Relaxed crystal structures

Cu2HgGeTe2Se2 (C2), relaxed in HSE06+D3:
{"group": "C2", "cell": {"a": 12.744, "b": 5.9, "c": 5.888, "beta": 116.57}, "sites": [["Cu", "4c", 0.2499, 0, 0.2799], ["Hg", "2a", 0, 0.4912, 0], ["Ge", "2b", 0, 0.9688, 0.5], ["Te", "4c", 0.1407, 0.2201, 0.8672], ["Se", "4c", 0.1302, 0.7564, 0.3931]]}
